Relaxed surfaces of Ti29N31 (P4/mmm)

Miller indices refer to the conventional cell with roughly a = 3.0 Å, c = 64.7 Å. A slab's termination, or an adsorbate's site, needn't be the most stable one. Unless it was free, the lattice is the bulk crystal's, which may come from another functional.

A (112) slab (155 N and 145 Ti atoms), relaxed in r2SCAN:
300
Lattice="4.2261 0 0 0 64.7775 0 0 0 25.1413" pbc="T T F"
N 2.113 50.127 7.248
N 2.113 16.993 7.312
Ti 0 50.236 7.389
N 0 52.155 7.395
Ti 0 17.104 7.453
N 0 19.023 7.456
N 2.113 54.242 7.549
Ti 2.113 19.021 7.65
N 2.113 21.107 7.604
Ti 2.113 52.156 7.59
N 0 23.18 7.743
Ti 0 54.21 7.726
N 0 56.316 7.698
Ti 0 21.071 7.777
N 2.113 58.401 7.837
Ti 2.113 23.169 7.902
N 2.113 25.267 7.887
Ti 2.113 56.295 7.861
Ti 0 58.402 8.01
N 0 60.493 7.982
Ti 0 25.277 8.059
N 0 27.383 8.08
N 2.113 62.586 8.135
Ti 2.113 60.485 8.159
Ti 2.113 27.367 8.251
N 2.113 29.366 8.274
N 0 31.697 8.251
N 0 32.812 8.309
Ti 0 62.566 8.309
N 0 64.676 8.288
N 2.113 1.989 8.438
Ti 0 29.355 8.406
Ti 2.113 64.66 8.458
Ti 0 1.983 8.608
N 0 4.083 8.587
N 2.113 35.14 8.581
N 0 37.133 8.646
N 2.113 6.178 8.739
Ti 0 35.133 8.712
N 2.113 39.266 8.727
Ti 2.113 4.077 8.761
Ti 2.113 37.131 8.818
Ti 0 6.161 8.915
N 0 8.267 8.897
Ti 0 39.235 8.901
N 0 41.361 8.859
Ti 2.113 41.337 9.024
N 2.113 43.446 9.005
Ti 2.113 8.247 9.068
N 2.113 10.345 9.06
N 0 45.529 9.136
Ti 0 10.343 9.229
N 0 12.421 9.203
Ti 0 43.456 9.173
N 2.113 14.485 9.337
Ti 2.113 16.492 9.343
Ti 2.113 45.531 9.324
N 2.113 47.601 9.271
Ti 2.113 49.614 9.275
N 0 49.758 9.338
Ti 2.113 12.426 9.386
N 0 16.64 9.406
Ti 0 47.541 9.418
Ti 0 14.436 9.486
Ti 0 18.795 9.624
N 2.113 18.801 9.614
Ti 0 51.923 9.564
N 2.113 51.922 9.552
N 0 54.042 9.713
Ti 2.113 54.077 9.725
N 0 20.914 9.765
Ti 2.113 20.963 9.776
Ti 0 23.031 9.907
N 2.113 23.012 9.907
N 2.113 56.149 9.861
Ti 0 56.153 9.865
Ti 2.113 25.062 10.049
N 0 58.24 10.01
Ti 2.113 58.23 10.001
N 0 25.118 10.053
Ti 0 27.202 10.222
N 2.113 27.217 10.208
Ti 0 60.327 10.153
N 2.113 60.332 10.158
N 0 29.303 10.324
N 0 62.425 10.306
Ti 2.113 62.429 10.307
Ti 2.113 29.644 10.381
N 2.113 31.526 10.457
N 2.113 32.707 10.514
Ti 0 64.526 10.455
N 2.113 64.518 10.457
N 0 1.835 10.61
Ti 2.113 1.833 10.605
Ti 2.113 34.586 10.636
N 0 34.93 10.621
Ti 0 3.92 10.756
N 2.113 3.929 10.761
Ti 0 37.02 10.794
N 2.113 37.015 10.776
N 0 6.022 10.91
Ti 2.113 6.023 10.908
N 0 39.123 10.892
Ti 2.113 39.171 10.899
Ti 0 41.233 11.022
N 2.113 41.234 11.027
Ti 0 8.127 11.066
N 2.113 8.117 11.066
N 0 10.215 11.233
Ti 2.113 10.211 11.233
N 0 43.328 11.177
Ti 2.113 43.307 11.173
Ti 0 45.419 11.317
N 2.113 45.429 11.32
Ti 0 12.305 11.383
N 2.113 12.317 11.384
N 0 47.533 11.435
N 0 14.421 11.503
Ti 2.113 14.433 11.52
N 2.113 16.527 11.541
Ti 0 16.55 11.519
Ti 2.113 47.561 11.452
N 2.113 49.646 11.473
Ti 0 49.661 11.454
Ti 2.113 51.741 11.642
N 0 18.634 11.72
Ti 2.113 18.63 11.707
N 0 51.759 11.657
Ti 0 53.865 11.808
N 2.113 53.868 11.811
Ti 0 20.727 11.861
N 2.113 20.749 11.865
N 0 22.864 12.008
Ti 2.113 22.867 12.007
N 0 55.978 11.965
Ti 2.113 55.986 11.962
N 2.113 24.975 12.149
Ti 0 58.088 12.123
N 2.113 58.081 12.118
Ti 0 25.006 12.153
N 0 27.123 12.29
Ti 2.113 27.107 12.293
N 0 60.176 12.27
Ti 2.113 60.177 12.272
Ti 0 29.187 12.422
N 2.113 29.155 12.419
Ti 0 62.265 12.416
N 2.113 62.271 12.42
N 0 31.418 12.541
N 0 32.532 12.6
N 0 64.364 12.571
Ti 2.113 64.364 12.571
Ti 0 1.685 12.725
N 2.113 1.679 12.721
Ti 0 34.763 12.719
N 2.113 34.795 12.722
Ti 2.113 36.843 12.848
N 0 3.775 12.871
Ti 2.113 3.773 12.87
N 0 36.828 12.851
Ti 0 5.863 13.018
N 2.113 5.869 13.023
Ti 0 38.945 12.988
N 2.113 38.975 12.993
N 0 41.087 13.133
Ti 2.113 41.083 13.134
N 0 7.972 13.177
Ti 2.113 7.964 13.179
Ti 0 10.085 13.334
N 2.113 10.083 13.33
Ti 0 43.224 13.281
N 2.113 43.202 13.276
N 0 45.316 13.422
Ti 2.113 45.321 13.434
N 0 12.191 13.484
Ti 2.113 12.21 13.5
Ti 0 47.4 13.622
N 2.113 47.423 13.6
N 0 49.529 13.639
Ti 2.113 49.517 13.621
Ti 0 14.29 13.687
N 2.113 14.305 13.668
N 0 16.417 13.706
Ti 2.113 16.39 13.689
Ti 0 18.531 13.824
N 2.113 18.521 13.821
Ti 0 51.646 13.758
N 2.113 51.633 13.757
N 0 53.735 13.909
Ti 2.113 53.739 13.908
N 0 20.622 13.964
Ti 2.113 20.643 13.968
Ti 0 22.717 14.119
N 2.113 22.716 14.114
Ti 0 55.823 14.075
N 2.113 55.834 14.076
N 0 24.828 14.249
Ti 2.113 24.779 14.242
N 0 57.929 14.231
Ti 2.113 57.927 14.233
Ti 0 26.931 14.348
N 2.113 26.935 14.366
Ti 0 60.031 14.385
N 2.113 60.021 14.38
N 0 29.02 14.521
Ti 2.113 29.365 14.505
N 0 62.115 14.531
Ti 2.113 62.117 14.537
N 2.113 31.243 14.628
N 2.113 32.425 14.684
Ti 0 64.202 14.686
N 2.113 64.21 14.684
N 0 1.525 14.835
Ti 2.113 1.521 14.835
Ti 2.113 34.307 14.76
N 0 34.647 14.818
Ti 0 36.749 14.919
N 2.113 36.733 14.933
Ti 0 3.624 14.988
N 2.113 3.618 14.983
N 0 5.71 15.131
Ti 2.113 5.721 15.14
N 0 38.832 15.088
Ti 2.113 38.888 15.092
Ti 0 40.919 15.234
N 2.113 40.938 15.234
Ti 0 7.797 15.276
N 2.113 7.802 15.28
N 0 9.909 15.428
Ti 2.113 9.873 15.416
N 0 43.037 15.376
Ti 2.113 42.987 15.366
N 2.113 45.149 15.528
Ti 0 45.155 15.517
Ti 0 12.027 15.578
N 2.113 12.028 15.589
Ti 0 16.409 15.723
N 0 47.311 15.735
Ti 0 49.514 15.655
N 0 14.193 15.803
Ti 2.113 18.419 15.817
Ti 2.113 47.458 15.798
N 2.113 49.466 15.804
Ti 2.113 51.524 15.755
Ti 2.113 14.337 15.866
N 2.113 16.349 15.87
N 0 51.529 15.938
Ti 0 53.607 15.912
N 0 18.421 16.005
Ti 0 20.494 15.968
N 2.113 20.504 16.136
Ti 2.113 22.614 16.118
N 2.113 53.605 16.082
Ti 2.113 55.704 16.074
Ti 0 24.716 16.24
N 0 55.683 16.245
Ti 0 57.789 16.226
N 0 22.59 16.283
Ti 2.113 26.819 16.324
N 2.113 24.685 16.415
Ti 0 28.817 16.429
N 2.113 57.772 16.402
Ti 2.113 59.874 16.38
N 0 26.818 16.495
Ti 0 61.968 16.533
N 2.113 28.811 16.56
N 0 59.867 16.554
Ti 0 34.595 16.735
N 2.113 61.961 16.703
Ti 2.113 64.068 16.684
Ti 0 1.385 16.833
N 0 31.139 16.832
N 0 32.253 16.89
N 2.113 34.584 16.867
Ti 2.113 36.583 16.89
N 0 64.052 16.853
N 2.113 1.364 17.006
Ti 2.113 3.465 16.982
Ti 0 5.548 17.131
N 0 36.567 17.061
Ti 0 38.673 17.082
N 0 3.458 17.159
Ti 2.113 40.782 17.239
N 2.113 5.549 17.304
Ti 2.113 7.655 17.28
N 2.113 38.683 17.255
N 0 7.634 17.443
Ti 0 9.741 17.416
N 0 40.771 17.399
Ti 0 42.879 17.364
N 2.113 42.844 17.538
Ti 2.113 44.93 17.491
N 2.113 9.709 17.592
Ti 2.113 11.794 17.552
N 0 11.795 17.747
N 0 44.927 17.685
Ti 0 46.846 17.688
Ti 0 13.715 17.752
N 2.113 46.957 17.829
N 2.113 13.824 17.893
